Relaxed structures from a DFT study of an ordered monolayer of the alkyne C6H10 (R-C≡CH → RCC* + ½ H2, R = butyl) on bare Cu(111)

They can include metastable forms, forms that only their symmetry keeps from distorting, and reference structures, such as a clean host or a free molecule. Many lattices were held, and may come from another functional. Learned potentials proposed many of the starting structures, and made any amorphous part.

A slab (12 C, 28 Cu and 18 H atoms), relaxed in rev-vdW-DF2 with the first 14 atoms held:
58
Lattice="-6.2938 6.5407 0 -3.7763 -2.1802 0 0 0 30" pbc="T T F"
Cu -3.776 -0.727 1
Cu -1.259 -0.727 1
Cu -5.035 1.453 1
Cu -2.518 1.453 1
Cu -8.811 3.634 1
Cu -6.294 3.634 1
Cu -3.776 3.634 1
Cu -2.518 -1.453 3.055
Cu -6.294 0.727 3.055
Cu -3.776 0.727 3.055
Cu -1.259 0.727 3.055
Cu -7.553 2.907 3.055
Cu -5.035 2.907 3.055
Cu -6.294 5.087 3.055
Cu -2.526 -0.013 5.127
Cu -0.017 0.002 5.15
Cu -6.296 2.171 5.148
Cu -5.017 4.342 5.117
Cu -5.032 0.002 5.205
Cu -3.762 2.168 5.158
Cu -7.523 4.368 5.164
Cu -8.811 3.612 7.132
Cu -6.321 3.633 7.244
Cu -3.752 3.62 7.224
Cu -3.784 -0.774 7.262
Cu -5.052 1.415 7.279
Cu -2.504 1.407 7.257
Cu -7.53 5.78 7.309
C -2.416 -0.119 8.724
C -5.023 2.761 8.675
C -4.745 3.717 9.441
C -3.249 -0.072 9.655
H -8.052 3.532 9.897
H -5.161 0.476 10.252
C -8.237 2.575 10.425
C -4.234 0.078 10.714
H -7.279 2.327 10.925
H -6.487 5.298 10.961
H -4.503 -0.918 11.115
H -3.506 1.988 11.413
C -5.568 4.956 11.474
C -3.79 1.015 11.851
H -5.809 3.988 11.947
H -8.685 4.747 12.055
H -2.882 0.606 12.332
H -5.784 1.619 12.4
C -8.923 3.784 12.543
C -4.884 1.213 12.899
H -7.981 3.442 13.011
H -0.861 -0.021 13.197
H -5.183 0.232 13.308
C -6.201 6.173 13.629
H -4.179 3.133 13.669
C -4.469 2.137 14.043
H -6.407 5.235 14.171
H -3.358 -1.798 14.368
H -3.605 1.726 14.591
H -5.288 2.274 14.766

A slab (12 C, 28 Cu and 18 H atoms), relaxed in rev-vdW-DF2 with the first 14 atoms held:
58
Lattice="-6.2938 6.5407 0 -3.7763 -2.1802 0 0 0 30" pbc="T T F"
Cu -3.776 -0.727 1
Cu -1.259 -0.727 1
Cu -5.035 1.453 1
Cu -2.518 1.453 1
Cu -8.811 3.634 1
Cu -6.294 3.634 1
Cu -3.776 3.634 1
Cu -2.518 -1.453 3.055
Cu -6.294 0.727 3.055
Cu -3.776 0.727 3.055
Cu -1.259 0.727 3.055
Cu -7.553 2.907 3.055
Cu -5.035 2.907 3.055
Cu -6.294 5.087 3.055
Cu -5.02 -0.013 5.106
Cu -6.308 2.189 5.145
Cu -5.041 4.354 5.127
Cu -2.526 -0.004 5.174
Cu -3.746 2.182 5.157
Cu -10.054 4.357 5.162
Cu -7.549 4.363 5.193
Cu -5.019 1.446 7.131
Cu -7.568 5.783 7.239
Cu -3.789 -0.707 7.277
Cu -2.526 1.481 7.278
Cu -8.798 3.623 7.264
Cu -6.292 3.601 7.254
Cu -3.739 3.612 7.253
C -1.197 0.768 8.69
C -5.019 4.511 8.705
C -5.27 3.509 9.423
C -1.525 -0.009 9.616
H -5.633 1.488 9.867
H -8.351 4.621 10.265
C -5.516 2.453 10.4
C -1.906 -0.907 10.694
H -6.496 2.644 10.879
H -3.466 2.059 10.977
H -2.895 -0.602 11.09
H -6.197 5.256 11.423
C -4.421 2.315 11.471
C -7.173 5.56 11.841
H -4.917 0.283 11.993
H -4.27 3.291 11.969
H -0.734 0.028 12.271
C -4.784 1.254 12.508
H -7.764 3.587 12.488
H -5.768 1.499 12.949
C -7.608 4.587 12.936
H -2.756 0.865 13.222
H -8.594 4.896 13.326
C -3.75 1.118 13.625
H -5.62 4.156 13.736
C -6.612 4.485 14.089
H -3.648 2.062 14.188
H -4.035 0.332 14.343
H -6.478 5.461 14.586
H -6.952 3.767 14.852

A slab (12 C, 28 Cu and 18 H atoms), relaxed in rev-vdW-DF2 with the first 14 atoms held:
58
Lattice="-6.2938 6.5407 0 -3.7763 -2.1802 0 0 0 30" pbc="T T F"
Cu -3.776 -0.727 1
Cu -1.259 -0.727 1
Cu -5.035 1.453 1
Cu -2.518 1.453 1
Cu -8.811 3.634 1
Cu -6.294 3.634 1
Cu -3.776 3.634 1
Cu -2.518 -1.453 3.055
Cu -6.294 0.727 3.055
Cu -3.776 0.727 3.055
Cu -1.259 0.727 3.055
Cu -7.553 2.907 3.055
Cu -5.035 2.907 3.055
Cu -6.294 5.087 3.055
Cu -5.039 0.011 5.121
Cu -6.293 6.532 5.122
Cu -2.485 0.011 5.197
Cu -6.28 2.196 5.158
Cu -3.773 2.174 5.161
Cu -7.567 4.347 5.15
Cu -5.024 4.359 5.162
Cu -3.772 -0.735 7.149
Cu -4.995 1.464 7.233
Cu -6.329 3.622 7.241
Cu -8.832 3.652 7.246
Cu -3.816 3.656 7.236
Cu -1.276 -0.732 7.318
Cu -2.494 1.397 7.289
C -6.468 0.865 8.645
C -6.375 5.097 8.701
C -5.478 0.231 9.144
C -5.765 4.861 9.764
H -3.606 -0.495 9.867
C -4.608 -0.22 10.246
H -7.76 2.053 10.631
H -1.254 1.026 10.669
H -4 1.75 10.886
C -4.988 4.579 10.955
C -4.489 0.865 11.331
H -8.098 4.416 11.379
H -5.443 3.73 11.502
H -5.506 1.185 11.627
C -8.626 3.601 11.908
H -9.632 3.983 12.152
H -2.703 0.074 12.256
C -3.716 0.394 12.561
H -6.878 2.862 12.946
H -4.207 -0.505 12.979
C -7.891 3.232 13.197
H -3.122 2.375 13.258
C -3.614 1.468 13.644
H -4.633 4.564 13.681
H -7.286 5.263 13.724
H -4.615 1.761 14.005
C -7.787 4.395 14.183
H -3.036 1.114 14.512
H -8.786 4.724 14.511
H -7.216 4.113 15.081

A slab (6 C, 16 Cu and 9 H atoms), relaxed in rev-vdW-DF2 with the first 8 atoms held:
31
Lattice="5.035 0 0 2.5175 4.3604 0 0 0 30" pbc="T T F"
Cu 2.518 1.453 1
Cu 5.035 1.453 1
Cu 3.776 3.634 1
Cu 6.294 3.634 1
Cu 1.259 0.727 3.055
Cu 3.776 0.727 3.055
Cu 2.518 2.907 3.055
Cu 5.035 2.907 3.055
Cu 2.509 0.002 5.118
Cu 1.259 2.168 5.119
Cu 2.519 4.359 5.108
Cu 3.78 2.181 5.219
Cu 6.264 3.613 7.11
Cu 2.546 1.463 7.248
Cu 5.017 1.429 7.276
Cu 3.748 3.623 7.279
C 1.24 0.684 8.684
C 1.921 1.191 9.607
H 3.251 2.578 10.447
H 4.335 0.342 10.652
C 2.651 1.699 10.756
C 3.577 0.645 11.395
H 1.929 2.061 11.513
H 5.501 4.104 11.634
H 4.822 2.089 12.404
H 3.432 4.176 12.618
C 4.249 1.179 12.66
C 0.138 0.158 13.32
H 3.475 1.5 13.381
H 7.127 3.63 13.651
H 0.644 0.579 14.204

A slab (6 C, 16 Cu and 9 H atoms), relaxed in rev-vdW-DF2 with the first 8 atoms held:
31
Lattice="5.035 0 0 2.5175 4.3604 0 0 0 30" pbc="T T F"
Cu 2.518 1.453 1
Cu 5.035 1.453 1
Cu 3.776 3.634 1
Cu 6.294 3.634 1
Cu 1.259 0.727 3.055
Cu 3.776 0.727 3.055
Cu 2.518 2.907 3.055
Cu 5.035 2.907 3.055
Cu 2.527 0.007 5.146
Cu 5.028 0.006 5.149
Cu 1.259 2.182 5.105
Cu 3.779 2.171 5.151
Cu 3.781 3.634 7.144
Cu 2.528 1.447 7.242
Cu 6.291 3.654 7.237
Cu 5.028 1.448 7.261
C 6.153 2.103 8.691
C 1.823 2.618 9.587
H 3.243 3.978 10.316
H 4.25 1.732 10.622
C 2.613 3.144 10.687
C 3.506 2.083 11.358
H 6.966 3.586 11.438
H 2.885 1.21 11.63
H 4.784 3.531 12.321
H 0.855 1.262 12.574
C 4.2 2.635 12.603
C 5.117 1.616 13.274
H 3.439 2.983 13.325
H 4.547 0.734 13.613
H 5.625 2.041 14.154

A slab (6 C, 16 Cu and 9 H atoms), relaxed in rev-vdW-DF2 with the first 8 atoms held:
31
Lattice="-2.5175 4.3604 0 -3.7763 -2.1802 0 0 0 30" pbc="T T F"
Cu -3.776 -0.727 1
Cu -1.259 -0.727 1
Cu -5.035 1.453 1
Cu -2.518 1.453 1
Cu -2.517 -1.454 3.055
Cu -3.776 0.727 3.055
Cu -1.259 0.727 3.055
Cu -2.517 2.907 3.055
Cu -3.763 -2.165 5.124
Cu -5.014 0.002 5.123
Cu -2.511 0.002 5.141
Cu -3.731 2.205 5.191
Cu -5.012 1.463 7.148
Cu -3.745 -0.713 7.213
Cu -2.517 1.465 7.289
Cu -3.762 3.622 7.291
C -1.256 0.718 8.676
C -0.662 1.09 9.711
H -4.394 2.609 10.61
H -3.241 0.308 10.689
C -3.728 -0.665 10.9
C -5.179 2.694 11.385
H -5.639 1.696 11.485
H -4.452 -0.482 11.719
H -2.742 1.978 12.528
H -1.604 -0.224 12.593
C -4.575 3.137 12.719
C -3.535 2.166 13.269
H -2.869 -1.095 13.46
H -3.989 1.194 13.52
H -3.058 2.558 14.182

A slab (16 Cu atoms), relaxed in rev-vdW-DF2 with the first 8 atoms held:
16
Lattice="-2.5175 4.3604 0 -3.7763 -2.1802 0 0 0 30" pbc="T T F"
Cu -3.776 -0.727 1
Cu -1.259 -0.727 1
Cu -5.035 1.453 1
Cu -2.518 1.453 1
Cu -2.517 -1.454 3.055
Cu -3.776 0.727 3.055
Cu -1.259 0.727 3.055
Cu -2.517 2.907 3.055
Cu -3.758 -2.169 5.128
Cu -5.016 0.01 5.128
Cu -2.498 0.011 5.129
Cu -3.756 2.191 5.126
Cu -3.75 -0.711 7.205
Cu -1.231 -0.71 7.198
Cu -5.007 1.469 7.197
Cu -2.488 1.469 7.199

A slab (6 C, 20 Cu and 9 H atoms), relaxed in rev-vdW-DF2 with the first 10 atoms held:
35
Lattice="-5.035 4.3604 0 -3.7763 -2.1802 0 0 0 30" pbc="T T F"
Cu -3.776 -0.727 1
Cu -1.259 -0.727 1
Cu -7.552 1.453 1
Cu -5.035 1.453 1
Cu -2.518 1.453 1
Cu -2.518 -1.453 3.055
Cu -6.294 0.727 3.055
Cu -3.776 0.727 3.055
Cu -1.259 0.727 3.055
Cu -5.035 2.907 3.055
Cu -5.035 0.008 5.145
Cu -3.787 2.176 5.136
Cu -5.033 4.346 5.117
Cu -2.496 -0.027 5.152
Cu -6.307 2.163 5.191
Cu -3.763 -0.713 7.184
Cu -2.503 1.435 7.173
Cu -1.266 -0.691 7.312
Cu -5.036 1.379 7.277
Cu -7.568 1.466 7.266
C -5.031 2.926 8.671
C -5.031 2.073 9.592
H -4.144 -0.585 9.92
H -2.959 0.566 10.543
C -3.947 0.116 10.754
C -5.027 1.212 10.762
H -6.023 0.736 10.855
H -8.002 1.955 11.252
H -4.9 1.839 11.666
H -6.869 3.109 11.983
C -3.915 -0.638 12.081
C -7.865 2.65 12.096
H -4.905 -1.096 12.264
H -3.751 0.077 12.91
H -7.868 2.073 13.035

A slab (6 C, 20 Cu and 9 H atoms), relaxed in rev-vdW-DF2 with the first 10 atoms held:
35
Lattice="-5.035 4.3604 0 -3.7763 -2.1802 0 0 0 30" pbc="T T F"
Cu -3.776 -0.727 1
Cu -1.259 -0.727 1
Cu -7.552 1.453 1
Cu -5.035 1.453 1
Cu -2.518 1.453 1
Cu -2.518 -1.453 3.055
Cu -6.294 0.727 3.055
Cu -3.776 0.727 3.055
Cu -1.259 0.727 3.055
Cu -5.035 2.907 3.055
Cu -5.046 -0.006 5.13
Cu -2.519 0.01 5.146
Cu -6.296 2.161 5.132
Cu -3.787 2.164 5.183
Cu -5.015 4.33 5.156
Cu -3.765 -0.748 7.164
Cu -1.274 -0.718 7.187
Cu -5.034 1.457 7.236
Cu -2.518 1.403 7.29
Cu -7.598 1.474 7.337
C -6.42 0.796 8.703
C -5.541 0.373 9.492
H -0.768 0.073 9.86
H -3.55 0.296 10.091
C -4.539 -0.024 10.472
C -4.498 -1.524 10.801
H -7.395 2.694 10.925
H -4.523 2.572 11.004
H -1.616 0.392 11.39
H -4.709 0.543 11.406
C -8.265 2.464 11.564
C -4.451 3.166 11.926
H -3.51 2.893 12.432
H -3.138 -1.269 12.472
H -5.288 2.885 12.587

A slab (6 C, 20 Cu and 9 H atoms), relaxed in rev-vdW-DF2 with the first 10 atoms held:
35
Lattice="-5.035 4.3604 0 -3.7763 -2.1802 0 0 0 30" pbc="T T F"
Cu -3.776 -0.727 1
Cu -1.259 -0.727 1
Cu -7.552 1.453 1
Cu -5.035 1.453 1
Cu -2.518 1.453 1
Cu -2.518 -1.453 3.055
Cu -6.294 0.727 3.055
Cu -3.776 0.727 3.055
Cu -1.259 0.727 3.055
Cu -5.035 2.907 3.055
Cu -2.515 0.003 5.134
Cu -3.786 2.16 5.139
Cu -5.018 4.334 5.136
Cu -5.046 -0.007 5.162
Cu -6.3 2.155 5.167
Cu -3.765 -0.765 7.182
Cu -1.277 -0.72 7.194
Cu -5.035 1.442 7.25
Cu -2.492 1.431 7.277
Cu -7.551 1.463 7.313
C -3.76 2.251 8.691
C -3.975 1.654 9.765
H -4.389 -0.117 10.784
C -4.246 0.96 11.008
H -6.362 1.397 11.096
H -5.194 3.59 11.286
H -3.358 1.028 11.666
C -5.483 1.506 11.752
C -5.335 2.962 12.186
H -2.428 -0.984 12.402
H -5.651 0.868 12.64
H -4.417 3.072 12.791
C -6.535 3.464 12.988
H -1.376 0.16 13.276
H -6.67 2.881 13.914
